Relaxed crystal structures

Au2(O2)F6 (P-31m), relaxed in r2SCAN+rVV10:
{"group": "P-31m", "cell": {"a": 5.848, "c": 7.031}, "sites": [["Au", "2c", "1/3", "2/3", 0], ["O", "2e", 0, 0, 0.4145], ["F", "6k", 0.364, 0, 0.1417]]}

Au2(O2)F6 (I41/a), relaxed in r2SCAN+rVV10:
{"group": "I4_1/a", "origin": 2, "cell": {"a": 6.701, "c": 14.379}, "sites": [["Au", "8c", 0, 0, 0], ["F", "8e", 0, 0.25, -0.0741], ["F", "16f", 0.2148, 0.1134, 0.0698], ["O", "8e", 0, 0.25, 0.667]]}

Au2(O2)F6 (C2221), relaxed in r2SCAN+rVV10:
{"group": "C222_1", "cell": {"a": 23.229, "b": 4.969, "c": 16.698}, "sites": [["Au", "4a", 0.9277, 0, 0], ["Au", "8c", 0.8846, 0.3481, 0.1661], ["Au", "8c", 0.801, 0.3429, 0.3332], ["Au", "4a", 0.2411, 0, 0], ["F", "8c", 0.9838, 0.0717, 0.0789], ["F", "8c", 0.9236, 0.5517, 0.0872], ["F", "8c", 0.9011, 0.6062, 0.246], ["F", "8c", 0.7827, 0.6101, 0.2561], ["F", "8c", 0.7637, 0.5432, 0.4149], ["F", "8c", 0.7022, 0.0621, 0.4205], ["F", "8c", 0.8664, 0.0722, 0.0825], ["F", "8c", 0.8423, 0.1313, 0.2489], ["F", "8c", 0.8195, 0.0618, 0.4157], ["O", "4b", 0, -0.0622, 0.25], ["O", "4b", 0, 0.1809, 0.25], ["O", "8c", 0.916, 0.4112, 0.4126], ["O", "8c", 0.9485, 0.5988, 0.4049]]}

Au2(O2)F6 (P21), relaxed in r2SCAN+rVV10:
{"group": "P2_1", "cell": {"a": 4.88, "b": 16.664, "c": 11.273, "beta": 99.91}, "sites": [["Au", "2a", 0.0156, 0.999, 0.1471], ["Au", "2a", 0.0506, 0.8267, 0.5643], ["Au", "2a", 0.2206, 0.6613, 0.7289], ["Au", "2a", 0.34, 0.4953, 0.4722], ["Au", "2a", 0.3925, 0.8266, 0.1821], ["Au", "2a", 0.5649, 0.6603, 0.3452], ["O", "2a", 0.0404, 0.7684, 0.9469], ["O", "2a", 0.0611, 0.3115, 0.1347], ["O", "2a", 0.1877, 0.0861, 0.8502], ["O", "2a", 0.2905, 0.9371, 0.7707], ["O", "2a", 0.3813, 0.0779, 0.9315], ["O", "2a", 0.477, 0.9279, 0.8547], ["F", "2a", -0.0056, 0.56, 0.6997], ["F", "2a", 0.014, 0.9424, 0.0019], ["F", "2a", 0.0681, 0.5966, 0.9371], ["F", "2a", 0.0866, 0.2259, 0.3683], ["F", "2a", 0.1026, 0.8948, 0.2384], ["F", "2a", 0.1354, 0.0988, 0.5706], ["F", "2a", 0.1788, 0.9236, 0.5038], ["F", "2a", 0.2208, 0.2557, 0.6299], ["F", "2a", 0.2446, 0.393, 0.3787], ["F", "2a", 0.2558, 0.7253, 0.2512], ["F", "2a", 0.3332, 0.7666, 0.5079], ["F", "2a", 0.3381, 0.559, 0.3202], ["F", "2a", 0.3377, 0.2626, 0.8751], ["F", "2a", 0.3529, 0.4363, 0.6171], ["F", "2a", 0.4279, 0.7576, 0.7587], ["F", "2a", 0.4346, 0.5922, 0.5577], ["F", "2a", 0.467, 0.421, 0.8788], ["F", "2a", 0.4844, 0.1001, 0.1844]]}

Au2(O2)F6 (C2), relaxed in r2SCAN+rVV10:
{"group": "C2", "cell": {"a": 23.179, "b": 5.016, "c": 16.68, "beta": 109.02}, "sites": [["Au", "4c", 0.9403, 0, 0.8282], ["Au", "4c", 0.8984, 0.3528, 0.9821], ["Au", "4c", 0.8046, 0.3417, 0.1051], ["Au", "4c", 0.7601, -0.0129, 0.251], ["Au", "4c", 0.8021, 0.6502, 0.4403], ["Au", "4c", 0.8882, 0.6542, 0.6474], ["F", "4c", 1.0085, 0.0776, 0.9244], ["F", "4c", 0.9922, 0.9333, 0.7632], ["F", "4c", 0.9421, 0.5495, 0.9237], ["F", "4c", 0.9274, 0.4522, 0.7459], ["F", "4c", 0.9132, 0.6099, 0.0692], ["F", "4c", 0.909, 0.4009, 0.577], ["F", "4c", 0.7859, 0.613, 0.0215], ["F", "4c", 0.7828, 0.4011, 0.5133], ["F", "4c", 0.7638, 0.5311, 0.1695], ["F", "4c", 0.7628, 0.4351, 0.3442], ["F", "4c", 0.6988, 0.0547, 0.1457], ["F", "4c", 0.7011, 0.9185, 0.3047], ["F", "4c", 0.8818, 0.0702, 0.8922], ["F", "4c", 0.8684, 0.9217, 0.7236], ["F", "4c", 0.8497, 0.1412, 0.0406], ["F", "4c", 0.846, 0.8696, 0.5426], ["F", "4c", 0.8239, 0.0575, 0.1952], ["F", "4c", 0.8246, 0.9095, 0.3633], ["O", "4c", 0.9078, 0.5712, 0.2411], ["O", "4c", 0.9529, 0.435, 0.2566], ["O", "4c", 0.8953, 0.3894, 0.3925], ["O", "4c", 0.9478, 0.4255, 0.4345], ["O", "4c", 0.9693, 0.937, 0.3764], ["O", "4c", 0.0211, 0.9188, 0.4235]]}

Au2(O2)F6 (Ibam), relaxed in r2SCAN+rVV10:
{"group": "Ibam", "cell": {"a": 8.784, "b": 12.214, "c": 5.773}, "sites": [["Au", "8j", 0.0998, 0.2156, 0], ["O", "8j", 0.0682, 0.4946, 0], ["F", "8g", 0, 0.3032, 0.25], ["F", "16k", 0.1918, 0.1338, 0.2407]]}

AuF3 (P-1), no spin, relaxed in r2SCAN+rVV10:
{"group": "P-1", "cell": {"a": 9.211, "b": 5.296, "c": 5.789, "alpha": 73.73, "beta": 89.82, "gamma": 55.34}, "sites": [["Au", "2i", 0.8452, 0.9749, 0.7562], ["Au", "2i", 0.6664, 0.9609, 0.2588], ["F", "2i", 0.666, 0.2392, 0.942], ["F", "2i", 0.6634, 0.2327, 0.4418], ["F", "2i", 0.0141, 0.7246, 0.0578], ["F", "2i", 0.0092, 0.7249, 0.5769], ["F", "2i", 0.6662, 0.7109, 0.08], ["F", "2i", 0.6696, 0.6968, 0.5622]]}

AuF3 (P6122), no spin, relaxed in r2SCAN+rVV10:
{"group": "P6_122", "cell": {"a": 4.981, "c": 16.574}, "sites": [["Au", "6b", 0.235, 0.47, 0.25], ["F", "6a", 0.1426, 0, 0], ["F", "12c", 0.32, 0.7786, 0.3289]]}

Au2(O2)F6 (P-1), relaxed in r2SCAN+rVV10:
{"group": "P-1", "cell": {"a": 9.012, "b": 22.135, "c": 5.811, "alpha": 82.5, "beta": 89.77, "gamma": 95.4}, "sites": [["Au", "2i", 0.021, 0.0901, 0.8321], ["Au", "2i", 0.8374, 0.0875, 0.3325], ["Au", "2i", 0.348, 0.0996, 0.3272], ["Au", "2i", 0.5314, 0.1016, 0.8266], ["Au", "2i", 0.3923, 0.2785, 0.9942], ["Au", "2i", 0.2061, 0.2765, 0.4949], ["Au", "2i", 0.7154, 0.2915, 0.4801], ["Au", "2i", 0.8979, 0.2918, 0.9801], ["F", "2i", 0.9397, 0.1401, 0.0601], ["F", "2i", 0.935, 0.1389, 0.5589], ["F", "2i", 0.0975, 0.0428, 0.0932], ["F", "2i", 0.0927, 0.0427, 0.6138], ["F", "2i", 0.7447, 0.0401, 0.1144], ["F", "2i", 0.7433, 0.0374, 0.5934], ["F", "2i", 0.4288, 0.0494, 0.0998], ["F", "2i", 0.4325, 0.0504, 0.6007], ["F", "2i", 0.2729, 0.1475, 0.0662], ["F", "2i", 0.2768, 0.1474, 0.5451], ["F", "2i", 0.6251, 0.1489, 0.0443], ["F", "2i", 0.6255, 0.1512, 0.5651], ["F", "2i", 0.3128, 0.3279, 0.2249], ["F", "2i", 0.305, 0.3274, 0.7228], ["F", "2i", 0.4721, 0.2318, 0.2535], ["F", "2i", 0.4648, 0.2324, 0.7722], ["F", "2i", 0.1119, 0.2301, 0.2749], ["F", "2i", 0.1089, 0.2269, 0.7547], ["F", "2i", 0.797, 0.2403, 0.2569], ["F", "2i", 0.795, 0.2411, 0.756], ["F", "2i", 0.6452, 0.3404, 0.2178], ["F", "2i", 0.6429, 0.3413, 0.6891], ["F", "2i", -0.0066, 0.3409, 0.1904], ["F", "2i", -0.0083, 0.3406, 0.7178], ["O", "2i", 0.18, 0.4483, 0.8646], ["O", "2i", 0.2986, 0.439, 0.9505], ["O", "2i", 0.6913, 0.4541, 0.8511], ["O", "2i", 0.8112, 0.4426, 0.9268], ["O", "2i", 0.4354, 0.4375, 0.4518], ["O", "2i", 0.5486, 0.4558, 0.3437], ["O", "2i", 0.9069, 0.4448, 0.4255], ["O", "2i", 1.0371, 0.4485, 0.3724]]}

Au2(O2)F6 (P-1), relaxed in r2SCAN+rVV10:
{"group": "P-1", "cell": {"a": 9.035, "b": 16.574, "c": 5.793, "alpha": 89.8, "beta": 89.83, "gamma": 74.67}, "sites": [["Au", "2i", 0.8419, 0.9934, 0.7503], ["Au", "2i", 0.6596, 0.9908, 0.2494], ["Au", "2i", 0.0439, 0.252, 0.001], ["Au", "2i", 0.8602, 0.2505, 0.5004], ["Au", "2i", 0.3585, 0.2656, 0.5006], ["Au", "2i", 0.5384, 0.2679, 0.0006], ["F", "2i", 0.7158, 0.0622, 0.0021], ["F", "2i", 0.7129, 0.0606, 0.5008], ["F", "2i", 0.9601, 0.9281, 0.9887], ["F", "2i", 0.9561, 0.9281, 0.509], ["F", "2i", 0.6085, 0.9261, 0.0077], ["F", "2i", 0.6098, 0.9228, 0.4869], ["F", "2i", 0.9186, 0.3209, 0.2525], ["F", "2i", 0.9172, 0.3201, 0.7505], ["F", "2i", 0.1613, 0.1872, 0.2407], ["F", "2i", 0.1578, 0.1871, 0.7587], ["F", "2i", 0.8059, 0.1866, 0.2598], ["F", "2i", 0.8096, 0.1829, 0.7383], ["F", "2i", 0.4842, 0.1962, 0.2498], ["F", "2i", 0.4867, 0.1972, 0.7499], ["F", "2i", 0.2428, 0.3327, 0.2633], ["F", "2i", 0.2442, 0.3328, 0.7386], ["F", "2i", 0.5833, 0.3359, 0.2393], ["F", "2i", 0.5864, 0.3361, 0.7632], ["O", "2i", 0.0187, 0.4623, 0.0002], ["O", "2i", 0.0155, 0.4623, 0.5004], ["O", "2i", 0.3336, 0.4651, -0.0004], ["O", "2i", 0.3505, 0.4675, 0.5], ["O", "2i", 0.707, 0.4596, 0.0009], ["O", "2i", 0.69, 0.4572, 0.5004]]}

Au2(O2)F6 (C2/m), relaxed in r2SCAN+rVV10:
{"group": "C2/m", "cell": {"a": 7.35, "b": 8.601, "c": 14.303, "beta": 104.78}, "sites": [["Au", "4g", 0, 0.1787, 0], ["Au", "8j", 0.1052, 0.1785, 0.2692], ["F", "4i", 0.1622, 0, 0.0667], ["F", "8j", 0.1649, 0.3345, 0.0657], ["F", "4i", 0.2682, 0, 0.3345], ["F", "4i", 0.9426, 0, 0.2025], ["F", "8j", 0.2709, 0.334, 0.3347], ["F", "8j", 0.9402, 0.3348, 0.2042], ["O", "4i", 1.0554, 0, 0.4755], ["O", "8j", 1.062, 0.3345, 0.4794]]}

Au2(O2)F6 (P-1), relaxed in r2SCAN+rVV10:
{"group": "P-1", "cell": {"a": 8.973, "b": 16.051, "c": 5.823, "alpha": 90.36, "beta": 90, "gamma": 95.37}, "sites": [["Au", "2i", 0.8383, 0.996, 0.75], ["Au", "2i", 0.66, 0.996, 0.25], ["Au", "2i", 0.8809, 0.2543, -0.0025], ["Au", "2i", 0.7045, 0.2546, 0.4975], ["Au", "2i", 0.2033, 0.2635, 0.4983], ["Au", "2i", 0.385, 0.264, -0.0017], ["F", "2i", 0.7561, 0.066, -0.0037], ["F", "2i", 0.7655, 0.066, 0.4963], ["F", "2i", 0.9022, 0.9295, 0.9924], ["F", "2i", 0.9081, 0.9261, 0.516], ["F", "2i", 0.5669, 0.926, 0.016], ["F", "2i", 0.574, 0.9294, 0.4924], ["F", "2i", 0.803, 0.3253, 0.2461], ["F", "2i", 0.8069, 0.3253, 0.746], ["F", "2i", 0.9459, 0.1874, 0.2381], ["F", "2i", 0.9479, 0.184, 0.7621], ["F", "2i", 0.6133, 0.1846, 0.2621], ["F", "2i", 0.6164, 0.188, 0.7381], ["F", "2i", 0.2855, 0.1942, 0.2493], ["F", "2i", 0.2803, 0.1942, 0.7494], ["F", "2i", 0.1348, 0.3311, 0.2611], ["F", "2i", 0.1308, 0.3311, 0.7346], ["F", "2i", 0.4794, 0.3319, 0.2343], ["F", "2i", 0.4753, 0.3319, 0.7612], ["O", "2i", 0.9944, 0.4623, -0.0004], ["O", "2i", 0.9915, 0.4623, 0.499], ["O", "2i", 0.3135, 0.4632, 0.0005], ["O", "2i", 0.3314, 0.4658, 0.5001], ["O", "2i", 0.674, 0.4614, -0.0021], ["O", "2i", 0.6563, 0.4588, 0.4991]]}

Au2(O2)F6 (P-1), relaxed in r2SCAN:
{"group": "P-1", "cell": {"a": 9.378, "b": 17.11, "c": 5.801, "alpha": 89.83, "beta": 89.8, "gamma": 75.16}, "sites": [["Au", "2i", 0.8432, 0.9903, 0.7497], ["Au", "2i", 0.6601, 0.9877, 0.2487], ["Au", "2i", 0.0454, 0.2477, 0], ["Au", "2i", 0.8605, 0.2463, 0.4992], ["Au", "2i", 0.3574, 0.2674, 0.5004], ["Au", "2i", 0.5362, 0.2696, 0.0001], ["F", "2i", 0.7194, 0.0554, 0.0009], ["F", "2i", 0.7175, 0.0539, 0.4999], ["F", "2i", 0.9594, 0.9291, 0.9871], ["F", "2i", 0.9571, 0.9287, 0.5107], ["F", "2i", 0.6046, 0.9268, 0.0086], ["F", "2i", 0.6059, 0.9236, 0.4847], ["F", "2i", 0.9219, 0.3129, 0.2508], ["F", "2i", 0.9214, 0.3119, 0.7494], ["F", "2i", 0.161, 0.187, 0.2385], ["F", "2i", 0.1592, 0.1866, 0.7603], ["F", "2i", 0.8017, 0.1863, 0.2601], ["F", "2i", 0.8054, 0.1826, 0.7355], ["F", "2i", 0.4795, 0.2014, 0.2493], ["F", "2i", 0.482, 0.2022, 0.7495], ["F", "2i", 0.2439, 0.3307, 0.2643], ["F", "2i", 0.2455, 0.3309, 0.7379], ["F", "2i", 0.5848, 0.3339, 0.2381], ["F", "2i", 0.5883, 0.334, 0.7638], ["O", "2i", 0.0185, 0.4636, 0.0002], ["O", "2i", 0.0169, 0.4636, 0.5003], ["O", "2i", 0.3278, 0.4713, 1.0001], ["O", "2i", 0.3449, 0.4755, 0.5001], ["O", "2i", 0.7203, 0.4563, 0.0003], ["O", "2i", 0.71, 0.4527, 0.5001]]}

Au2(O2)F6 (P-1), relaxed in r2SCAN+rVV10:
{"group": "P-1", "cell": {"a": 5.376, "b": 5.789, "c": 19.223, "alpha": 81.79, "beta": 86.57, "gamma": 73.74}, "sites": [["Au", "2i", -0.1072, 0.3699, 0.3218], ["Au", "2i", 0.1864, 0.175, 0.0597], ["Au", "2i", 0.3291, 0.0441, 0.7412], ["Au", "2i", 0.3831, 0.5926, 0.1299], ["O", "2i", 0.2566, 0.694, 0.4764], ["O", "2i", 0.2632, 0.1907, 0.4832], ["O", "2i", 0.3278, 0.2012, 0.422], ["O", "2i", 0.3102, 0.7094, 0.4146], ["F", "2i", 0.154, 0.4125, 0.6113], ["F", "2i", 0.1575, 0.889, 0.6128], ["F", "2i", -0.0645, 0.1421, 0.2496], ["F", "2i", -0.0541, 0.6456, 0.251], ["F", "2i", 0.109, 0.909, 0.1294], ["F", "2i", 0.1186, 0.408, 0.1307], ["F", "2i", 0.2599, 0.9493, 0.9936], ["F", "2i", 0.2641, 0.428, 0.9957], ["F", "2i", 0.3594, 0.7086, 0.8713], ["F", "2i", 0.3717, 0.2277, 0.8694], ["F", "2i", 0.5771, 0.2245, 0.7335], ["F", "2i", 0.5887, 0.7464, 0.7341]]}
